Relaxed structures: Pnma LaYO3(100) on Ia-3 Lu2O3(110)

3 cells of LaYO3(100) on 2 of Lu2O3(110), with [01-1] along [001]; the film is strained by +0.8% and −1.5% in the plane and +0.4% along its normal. The learned potential PET-MAD placed the film on the substrate, for up to three pairs of terminations. DFT then relaxed up to 6 Å on each side of the interface, with the rest of the substrate held and the rest of the film rigid, and the same atoms of each slab alone.

The strained slab of Pnma LaYO3(100) alone (36 La, 108 O and 36 Y atoms), relaxed in r2SCAN+rVV10:
180
Lattice="5.9118 8.3605 0 -11.8235 8.3605 0 0 0 30.24" pbc="T T F"
O 0.639 1.591 6.709
O -5.276 6.071 6.702
O 0.639 6.073 6.709
O -5.273 9.951 6.709
O 0.635 9.953 6.702
O -5.276 14.431 6.702
O -8.126 8.011 7.114
O -2.214 8.011 7.115
O 3.698 8.012 7.114
La -4.556 3.832 7.356
La 1.357 3.832 7.36
La -4.557 12.193 7.359
Y -1.373 1.635 7.559
Y -7.286 6.027 7.556
Y -1.374 6.027 7.558
Y -7.285 9.994 7.559
Y -1.375 9.995 7.559
Y -7.287 14.389 7.557
O -0.921 3.831 7.735
La -10.337 8.007 7.68
La -4.426 8.007 7.68
La 1.486 8.017 7.68
O -6.833 12.192 7.735
O -0.92 12.192 7.738
O -3.229 2.327 8.715
O -3.229 5.335 8.717
O 2.687 5.333 8.721
O -9.137 10.691 8.719
O -3.224 10.692 8.72
O -3.228 13.698 8.718
O -0.452 1.224 9.441
O -6.358 6.443 9.433
O -0.452 6.434 9.44
O -6.363 9.581 9.44
O -0.446 9.573 9.434
O -6.356 14.807 9.432
O -9.618 8.012 10.134
O -3.707 8.011 10.134
O 2.205 8.012 10.134
La -1.657 3.833 10.199
La -7.571 12.192 10.2
La -1.66 12.194 10.199
Y -4.466 5.934 10.534
Y 1.446 5.935 10.534
Y -10.378 10.09 10.529
Y -4.465 10.09 10.529
Y 1.446 10.091 10.529
Y -4.467 14.296 10.534
O -5.235 3.832 10.802
O 0.679 3.833 10.803
O -5.233 12.194 10.801
La -7.375 8.008 10.891
La -1.464 8.006 10.891
La 4.447 8.009 10.891
O -2.676 2.314 11.726
O -2.666 5.355 11.723
O 3.246 5.355 11.723
O -8.588 10.674 11.726
O -2.676 10.674 11.726
O -2.666 13.715 11.723
O 0.292 1.182 12.429
O -5.641 6.501 12.42
O 0.271 6.501 12.42
O -5.619 9.543 12.429
O 0.292 9.543 12.429
O -5.641 14.862 12.42
O -8.233 8.012 13.229
O -2.321 8.012 13.229
O 3.591 8.012 13.229
La -4.418 3.827 13.292
La 1.494 3.827 13.292
La -4.418 12.188 13.292
Y -1.545 1.744 13.599
Y -7.457 5.923 13.601
Y -1.545 5.923 13.601
Y -7.457 10.104 13.599
Y -1.545 10.104 13.599
Y -7.457 14.284 13.601
La -10.496 8.023 13.905
La -4.584 8.023 13.905
La 1.327 8.023 13.905
O -0.771 3.833 13.971
O -6.682 12.193 13.971
O -0.771 12.193 13.971
O -3.372 5.357 14.774
O 2.54 5.357 14.774
O -9.295 10.668 14.766
O -3.383 10.668 14.766
O 2.529 10.668 14.766
O -3.372 13.717 14.774
O -0.407 1.166 15.468
O -6.344 6.479 15.486
O -0.432 6.479 15.486
O -6.319 9.526 15.468
O -0.407 9.526 15.468
O -6.344 14.839 15.486
La -1.629 3.844 16.344
O -9.64 8.015 16.277
O -3.729 8.015 16.277
O 2.183 8.015 16.277
La -7.541 12.204 16.344
La -1.629 12.204 16.344
Y -4.502 5.925 16.648
Y 1.41 5.925 16.648
Y -10.412 10.105 16.645
Y -4.5 10.105 16.645
Y 1.411 10.105 16.645
Y -4.502 14.286 16.648
O -5.277 3.834 17.021
O 0.635 3.834 17.021
La -7.371 8.008 16.954
La -1.459 8.008 16.954
La 4.452 8.008 16.954
O -5.277 12.195 17.021
O -2.676 2.314 17.823
O -2.666 5.355 17.82
O 3.246 5.355 17.82
O -8.588 10.674 17.823
O -2.676 10.674 17.823
O -2.666 13.715 17.82
O 0.292 1.182 18.526
O -5.641 6.501 18.517
O 0.271 6.501 18.517
O -5.619 9.543 18.526
O 0.292 9.543 18.526
O -5.641 14.862 18.517
La -4.426 3.82 19.351
La 1.486 3.82 19.351
O -8.193 8.011 19.41
O -2.281 8.011 19.41
O 3.631 8.011 19.41
La -4.426 12.181 19.351
Y -1.513 1.751 19.719
Y -7.425 5.91 19.721
Y -1.514 5.91 19.721
Y -7.425 10.111 19.719
Y -1.513 10.111 19.719
Y -7.425 14.271 19.721
La -10.534 8.017 20.044
La -4.622 8.017 20.044
La 1.29 8.017 20.044
O -0.753 3.829 20.13
O -6.665 12.19 20.13
O -0.753 12.19 20.13
O -3.416 5.381 20.8
O 2.496 5.381 20.8
O -9.337 10.614 20.792
O -3.425 10.614 20.792
O 2.486 10.614 20.792
O -3.416 13.742 20.8
O -0.277 1.137 21.533
O -6.186 6.523 21.533
O -0.275 6.523 21.533
O -6.188 9.497 21.533
O -0.277 9.497 21.533
O -6.186 14.883 21.533
O -9.765 8.011 22.468
O -3.853 8.011 22.468
O 2.059 8.011 22.468
La -1.46 3.834 22.592
La -7.372 12.194 22.592
La -1.46 12.194 22.592
Y -4.324 5.82 22.677
Y 1.587 5.82 22.677
Y -10.237 10.201 22.681
Y -4.325 10.201 22.681
Y 1.587 10.201 22.681
Y -4.324 14.18 22.677
La -7.508 8.011 22.906
La -1.596 8.011 22.906
La 4.315 8.011 22.906
O -5.171 3.831 23.122
O 0.74 3.831 23.122
O -5.171 12.191 23.122
O -2.312 1.88 23.551
O -2.312 5.784 23.553
O 3.599 5.784 23.553
O -8.224 10.241 23.551
O -2.312 10.241 23.551
O -2.312 14.144 23.553

The interface (36 La, 80 Lu, 228 O and 36 Y atoms), relaxed in r2SCAN+rVV10:
380
Lattice="5.9118 8.3605 0 -11.8235 8.3605 0 0 0 50.4" pbc="T T F"
O -3.636 7.742 7.605
O 5.231 7.742 7.605
O -6.857 9.109 7.603
O 2.011 9.109 7.603
Lu 1.667 4.94 7.677
O -5.064 4.956 7.682
O -8.02 13.316 7.682
Lu -1.288 13.3 7.677
O -0.438 5.33 7.771
O -3.394 13.69 7.771
O 1.951 2.932 7.946
Lu -1.708 7.018 7.889
Lu -7.609 11.172 7.869
Lu 1.258 11.172 7.869
O -1.005 11.293 7.946
Lu -4.664 15.379 7.889
O -2.59 3.157 7.996
Lu -4.771 9.493 8.049
Lu 4.097 9.493 8.049
O -5.546 11.518 7.996
Lu -4.627 6.384 9.182
Lu 4.241 6.384 9.182
O -9.61 8.266 9.213
O -0.742 8.266 9.213
O -6.918 6.172 9.343
O 1.949 6.173 9.343
Lu -1.437 4.136 9.434
Lu -4.393 12.496 9.434
O -0.464 2.188 9.499
Lu -7.423 8.334 9.517
Lu 1.444 8.334 9.517
O -3.42 10.548 9.499
O -2.495 6.112 9.612
O -5.451 14.472 9.612
Lu -10.188 10.306 9.815
Lu -1.321 10.306 9.815
O -5.255 8.445 9.874
O 3.612 8.445 9.874
O -7.92 10.463 9.859
O 0.948 10.463 9.859
O -2.499 3.146 11.224
O -4.913 5.439 11.197
Lu -1.287 7.152 11.176
O -5.455 11.506 11.224
O -7.869 13.799 11.197
Lu -4.243 15.513 11.176
O -0.446 5.077 11.318
O -3.402 13.438 11.318
Lu -1.303 1.327 11.387
Lu -7.19 5.506 11.409
Lu 1.678 5.506 11.409
Lu -4.259 9.687 11.387
O 1.973 3.367 11.477
O -0.983 11.727 11.477
Lu -4.619 3.291 11.625
O -8.06 7.6 11.56
O 0.807 7.6 11.56
O -11.003 9.106 11.574
O -2.136 9.106 11.574
Lu -7.575 11.652 11.625
O -5.079 8.356 12.898
O 3.788 8.356 12.898
Lu -1.674 4.319 12.978
O -2.252 6.504 12.983
Lu -4.63 12.679 12.978
O -5.208 14.865 12.983
O -8.164 10.13 13.133
O 0.703 10.13 13.133
Lu 1.478 2.09 13.218
Lu -4.434 6.27 13.218
Lu 4.434 6.27 13.218
Lu -1.478 10.451 13.218
O -0.704 2.41 13.303
O -3.659 10.771 13.303
O -3.788 4.185 13.538
O -6.615 6.037 13.453
O 2.252 6.037 13.453
Lu -7.194 8.222 13.458
Lu 1.674 8.222 13.458
O -6.744 12.545 13.538
Lu -1.282 0.906 14.788
Lu -4.238 9.267 14.788
O 2.123 3.41 14.864
O -0.832 4.946 14.872
O -10.852 9.18 14.949
O -1.985 9.18 14.949
O -0.832 11.77 14.864
O -3.788 13.306 14.872
Lu -1.674 7.038 15.028
Lu -7.586 11.219 15.028
Lu 1.282 11.219 15.028
Lu -4.63 15.399 15.028
O -8.419 7.459 15.107
O 0.449 7.459 15.107
O -3.927 7.134 15.184
O 4.941 7.134 15.184
O -6.361 9.409 15.192
O 2.507 9.409 15.192
Lu -7.586 5.364 15.268
Lu 1.282 5.364 15.268
O -3.659 4.094 16.518
O -6.615 12.454 16.518
O -0.971 2.046 16.603
Lu 1.282 2.229 16.598
O -3.927 10.406 16.603
Lu -1.674 10.589 16.598
Lu -1.478 4.18 16.838
O -6.361 6.411 16.753
O 2.507 6.411 16.753
Lu -7.39 8.361 16.838
Lu 1.478 8.361 16.838
Lu -4.434 12.541 16.838
O -8.419 10.31 16.923
O 0.449 10.31 16.923
Lu -4.238 6.132 17.078
O -1.985 6.315 17.073
Lu -7.194 14.492 17.078
O -4.941 14.675 17.073
O 0.704 4.267 17.158
O -2.252 12.627 17.158
Lu -4.238 2.997 18.408
Lu -7.194 11.357 18.408
O -8.419 7.312 18.485
O 0.449 7.312 18.485
O -10.852 9.587 18.492
O -1.985 9.587 18.492
Lu -1.282 1.322 18.648
Lu -7.194 5.503 18.648
Lu 1.674 5.503 18.648
O -6.361 9.262 18.569
O 2.507 9.262 18.569
Lu -4.238 9.683 18.648
O -3.927 7.541 18.727
O 4.941 7.541 18.727
O -2.123 3.414 18.804
O -5.079 4.951 18.812
O -5.079 11.775 18.804
O -8.035 13.311 18.812
Lu -10.542 7.454 18.889
Lu -1.674 7.454 18.889
O 0.789 4.173 20.095
O -2.131 12.518 20.109
Lu -7.598 8.486 20.209
Lu 1.283 8.52 20.208
O -8.169 10.667 20.185
O 0.726 10.68 20.244
O -2.29 5.951 20.408
Lu 4.458 6.314 20.442
Lu -10.352 10.426 20.413
Lu -1.467 10.45 20.442
O -5.21 14.334 20.389
Lu -4.464 6.254 20.48
O -6.615 6.589 20.483
O 2.255 6.619 20.52
Lu -1.292 4.021 20.709
O -3.67 10.207 20.704
Lu -4.232 12.434 20.677
O -0.691 1.827 20.764
O -9.7 8.352 20.789
O -0.848 8.359 20.841
Lu 1.671 5.112 21.939
Lu -7.182 5.1 21.996
O 2.243 9.117 22.085
O -6.79 9.187 22.108
O -7.868 13.353 22.065
O -4.982 4.968 22.195
O -3.942 7.593 22.188
O 5.105 7.56 22.176
Lu -7.535 11.259 22.197
O 2.03 3.046 22.258
Lu 1.323 11.217 22.317
O -2.447 3.224 22.402
O -0.449 5.274 22.414
Lu -1.817 6.99 22.356
O -0.952 11.282 22.39
O -5.409 11.643 22.364
O -3.402 13.588 22.381
Lu -4.616 15.424 22.395
Lu -4.69 9.547 22.458
Lu -1.598 1.163 22.731
O -6.932 6.546 23.442
O -9.803 8.632 23.713
O 2.076 6.014 23.82
Lu 4.304 6.255 23.767
Lu 1.456 8.053 23.802
Lu -4.848 6.484 23.918
O -0.742 8.118 23.864
O -3.413 10.346 23.95
Lu -1.556 4.295 24.023
O -2.822 5.879 23.979
Lu -7.636 8.4 23.98
Lu -4.223 12.484 24.007
Lu -1.243 10.117 24.103
Lu -10.136 10.635 24.085
O -0.419 2.394 24.309
O 0.927 10.341 24.299
O -7.882 10.729 24.304
O -5.379 14.321 24.25
O 3.725 8.247 24.496
O -5.577 8.456 24.839
O -2.476 12.666 25.356
O -2.662 3.507 25.75
O 1.301 7.739 25.834
O -8.42 7.499 25.903
O -7.708 13.94 25.877
O 1.851 3.237 26.001
O -5.49 5.627 26.033
O -0.576 5.357 26.091
O -3.041 7.612 26.077
O -5.084 11.982 26.105
La -3.91 9.696 26.197
Y -7.222 11.776 26.243
O -1.342 9.985 26.299
La 1.82 5.592 26.44
Y -0.865 7.699 26.467
La 2.044 9.935 26.464
Y 4.829 7.591 26.597
Y -0.792 12.175 26.64
Y -0.624 3.127 26.68
Y -6.438 7.538 26.801
La -3.747 14.014 26.792
La -3.252 5.442 26.873
La -9.484 9.373 27.017
O -7.243 9.736 27.114
O -1.627 1.211 27.179
O -5.013 16.002 27.598
O 0.87 11.392 27.899
O 0.673 8.431 28.126
O -5.004 8.636 28.104
O 0.733 2.348 28.222
O -2.067 12.46 28.41
O -1.877 7.103 28.549
O 3.925 7.083 28.53
O -1.899 3.899 28.581
O -7.822 7.117 28.631
O -7.795 12.108 28.551
O 1.284 5.465 29.11
O -4.583 5.614 29.26
O -4.669 13.747 29.268
La -0.679 9.712 29.378
La -0.911 1.304 29.536
La -6.766 9.692 29.474
Y 2.026 3.419 29.643
Y 2.02 7.577 29.634
Y -3.811 3.483 29.71
Y -3.756 7.677 29.662
Y -9.79 7.432 29.783
Y -3.731 11.828 29.813
O -9.087 9.57 29.869
La -0.927 5.534 29.993
La -6.748 5.583 30.041
La -6.963 13.797 29.958
O 2.708 9.712 30.081
O -3.013 9.763 30.08
O 0.292 2.847 30.898
O -11.542 8.166 30.895
O -5.63 8.166 30.895
O 0.282 8.166 30.895
O -5.62 11.207 30.898
O 0.292 11.207 30.898
O -2.677 3.978 31.601
O -8.567 7.019 31.592
O -2.655 7.019 31.592
O 3.256 7.019 31.592
O -8.588 12.339 31.601
O -2.677 12.339 31.601
O -5.975 5.508 32.401
O -0.063 5.508 32.401
O -5.975 13.869 32.401
La -9.79 9.694 32.464
La -3.878 9.694 32.464
La 2.034 9.694 32.464
Y -0.839 3.417 32.771
Y -6.751 7.598 32.773
Y -0.839 7.598 32.773
Y 5.073 7.597 32.773
Y -6.751 11.777 32.771
Y -0.839 11.777 32.771
O -1.614 1.327 33.143
La -3.712 5.498 33.076
La 2.2 5.498 33.076
O -7.525 9.688 33.143
O -1.614 9.688 33.143
La -3.712 13.858 33.076
O 0.999 2.853 33.937
O -10.836 8.164 33.946
O -4.924 8.164 33.946
O 0.988 8.164 33.946
O -4.913 11.214 33.937
O 0.999 11.214 33.937
O -1.977 3.994 34.639
O -7.889 12.355 34.639
O -1.977 12.355 34.639
O -7.864 7.042 34.658
O -1.952 7.042 34.658
O 3.96 7.042 34.658
O -4.567 5.506 35.449
O 1.344 5.506 35.449
O -4.567 13.866 35.449
La -0.755 1.317 35.516
La -6.667 9.677 35.516
La -0.755 9.677 35.516
Y -3.795 3.416 35.817
Y 2.116 3.416 35.817
Y -9.706 7.595 35.82
Y -3.794 7.595 35.82
Y 2.118 7.595 35.82
Y -3.795 11.776 35.817
La -6.837 5.513 36.126
La -0.925 5.512 36.126
La -6.837 13.873 36.126
O -8.931 9.687 36.193
O -3.019 9.687 36.193
O 2.893 9.687 36.193
O 0.292 2.847 36.995
O -11.542 8.166 36.992
O -5.63 8.166 36.992
O 0.282 8.166 36.992
O -5.62 11.207 36.995
O 0.292 11.207 36.995
O -2.677 3.978 37.697
O -8.567 7.019 37.688
O -2.655 7.019 37.688
O 3.256 7.019 37.688
O -8.588 12.339 37.697
O -2.677 12.339 37.697
La -9.781 9.7 38.523
La -3.87 9.7 38.523
La 2.042 9.7 38.523
O -6.015 5.51 38.581
O -0.103 5.51 38.581
O -6.015 13.87 38.581
Y -0.871 3.41 38.891
Y -6.782 7.61 38.893
Y -0.871 7.61 38.893
Y 5.041 7.61 38.893
Y -6.783 11.77 38.891
Y -0.871 11.77 38.891
La -3.674 5.504 39.215
La 2.238 5.504 39.215
La -3.674 13.864 39.215
O -1.631 1.331 39.302
O -7.543 9.691 39.302
O -1.631 9.691 39.302
O 1.041 2.907 39.964
O -10.792 8.139 39.972
O -4.88 8.139 39.972
O 1.031 8.139 39.972
O -4.871 11.268 39.964
O 1.041 11.268 39.964
O -2.108 4.024 40.705
O -8.021 6.998 40.704
O -2.11 6.998 40.704
O 3.802 6.998 40.704
O -8.019 12.384 40.705
O -2.108 12.384 40.705
O -4.443 5.51 41.64
O 1.469 5.51 41.64
O -4.443 13.871 41.64
La -0.924 1.327 41.764
Y -9.883 7.701 41.849
Y -3.972 7.701 41.849
Y 1.94 7.701 41.849
La -6.836 9.687 41.764
La -0.924 9.687 41.764
Y -3.971 3.32 41.852
Y 1.941 3.32 41.852
Y -3.971 11.681 41.852
La -6.7 5.509 42.078
La -0.788 5.509 42.078
La -6.7 13.87 42.078
O -9.037 9.69 42.294
O -3.125 9.69 42.294
O 2.787 9.69 42.294
O -0.072 3.28 42.723
O -5.984 7.737 42.725
O -0.072 7.737 42.725
O -5.984 11.64 42.723
O -0.072 11.64 42.723
O -5.984 16.098 42.725
